Relaxed structures: CdCl2 on ZrSe3

In the stack, the two sheets are strained by up to about 3% to share a cell.

The stack (Cd10Cl20Se36Zr12), relaxed in r2SCAN+rVV10:
78
Lattice="6.6285 0 0 -0.212 18.8673 0 0 0 26.5984" pbc="T T F"
Se 3.189 1.266 7.017
Se 1.264 2.611 7.04
Se 5.362 4.41 7.016
Se 3.437 5.754 7.04
Se 0.909 7.555 7.018
Se 5.612 8.896 7.039
Se 3.083 10.7 7.017
Se 1.158 12.044 7.04
Se 5.256 13.843 7.016
Se 3.331 15.187 7.04
Se 0.803 16.988 7.018
Se 5.506 18.33 7.039
Zr 1.147 0.361 8.646
Zr 3.322 3.505 8.646
Zr 5.496 6.649 8.647
Zr 1.041 9.795 8.647
Zr 3.216 12.938 8.647
Zr 5.39 16.082 8.647
Se 5.548 1.932 9.622
Se 1.095 5.077 9.62
Se 3.27 8.222 9.622
Se 5.443 11.366 9.624
Se 0.989 14.511 9.623
Se 3.163 17.654 9.621
Se 2.237 1.929 10.618
Se 4.412 5.074 10.619
Se -0.042 8.219 10.619
Se 2.131 11.363 10.618
Se 4.306 14.507 10.62
Se -0.149 17.652 10.619
Zr 4.464 0.355 11.593
Zr 0.009 3.502 11.591
Zr 2.187 6.649 11.591
Zr 4.36 9.791 11.596
Zr -0.098 12.937 11.596
Zr 2.079 16.076 11.593
Se 6.523 1.249 13.198
Se 4.598 2.595 13.229
Se 2.071 4.396 13.179
Se 0.149 5.744 13.216
Se 4.241 7.541 13.215
Se 2.319 8.891 13.22
Se 6.423 10.693 13.198
Se 4.491 12.026 13.233
Se 1.96 13.824 13.203
Se 0.041 15.176 13.237
Se 4.132 16.971 13.209
Se 2.204 18.313 13.203
Cl 2.523 0.175 16.691
Cl 5.811 2.057 16.694
Cl 2.474 3.936 16.693
Cl 5.758 5.827 16.687
Cl 2.43 7.705 16.684
Cl 5.721 9.595 16.676
Cl 2.387 11.486 16.666
Cl 5.684 13.374 16.67
Cl 2.35 15.27 16.671
Cl 5.649 17.152 16.675
Cd 0.311 0.171 18.148
Cd 0.225 7.716 18.146
Cd 3.519 9.605 18.142
Cd 0.183 11.49 18.141
Cd 3.475 13.377 18.14
Cd 0.142 15.265 18.141
Cd 3.436 17.151 18.145
Cd 3.604 2.058 18.154
Cd 0.267 3.945 18.153
Cd 3.561 5.83 18.151
Cl 4.735 0.169 19.614
Cl 1.394 2.058 19.618
Cl 4.688 3.946 19.618
Cl 1.354 5.835 19.616
Cl 4.648 7.723 19.614
Cl 1.315 9.607 19.609
Cl 4.604 11.494 19.61
Cl 1.268 13.379 19.61
Cl 4.563 15.266 19.611
Cl 1.229 17.151 19.612
